Relaxed structures from a DFT study of the etch step HBr(g) → Br (on 4 Ni) + H (on 4 Ni) (HBr breaking its H-Br bond) on bare Ni(100)

They can include metastable forms and reference structures, such as a clean host or a free molecule. Learned potentials proposed many of the starting structures, and made any amorphous part.

A slab (Ni64, net moment 48.8 μB), relaxed in r2SCAN+rVV10 with the first 32 atoms held:
64
Lattice="9.8011 0 0 0 9.8011 0 0 0 22.5" pbc="T T F"
Ni 1.225 1.225 6
Ni 3.675 1.225 6
Ni 6.126 1.225 6
Ni 8.576 1.225 6
Ni 1.225 3.675 6
Ni 3.675 3.675 6
Ni 6.126 3.675 6
Ni 8.576 3.675 6
Ni 1.225 6.126 6
Ni 3.675 6.126 6
Ni 6.126 6.126 6
Ni 8.576 6.126 6
Ni 1.225 8.576 6
Ni 3.675 8.576 6
Ni 6.126 8.576 6
Ni 8.576 8.576 6
Ni 0 0 7.733
Ni 2.45 0 7.733
Ni 4.901 0 7.733
Ni 7.351 0 7.733
Ni 0 2.45 7.733
Ni 2.45 2.45 7.733
Ni 4.901 2.45 7.733
Ni 7.351 2.45 7.733
Ni 0 4.901 7.733
Ni 2.45 4.901 7.733
Ni 4.901 4.901 7.733
Ni 7.351 4.901 7.733
Ni 0 7.351 7.733
Ni 2.45 7.351 7.733
Ni 4.901 7.351 7.733
Ni 7.351 7.351 7.733
Ni 1.226 1.225 9.498
Ni 3.676 1.225 9.501
Ni 6.125 1.225 9.501
Ni 8.575 1.225 9.498
Ni 1.226 3.675 9.496
Ni 3.676 3.675 9.499
Ni 6.125 3.675 9.499
Ni 8.576 3.675 9.496
Ni 1.226 6.126 9.497
Ni 3.676 6.126 9.5
Ni 6.125 6.126 9.5
Ni 8.576 6.126 9.497
Ni 1.226 8.576 9.498
Ni 3.676 8.576 9.501
Ni 6.125 8.576 9.501
Ni 8.575 8.576 9.498
Ni 0 0 11.168
Ni 2.449 0 11.17
Ni 4.9 0 11.171
Ni 7.352 0 11.17
Ni 0 2.451 11.168
Ni 2.449 2.451 11.168
Ni 4.9 2.451 11.17
Ni 7.352 2.451 11.168
Ni 0 4.9 11.167
Ni 2.449 4.9 11.168
Ni 4.9 4.9 11.169
Ni 7.352 4.9 11.168
Ni 0 7.351 11.168
Ni 2.449 7.35 11.168
Ni 4.901 7.351 11.171
Ni 7.352 7.351 11.168
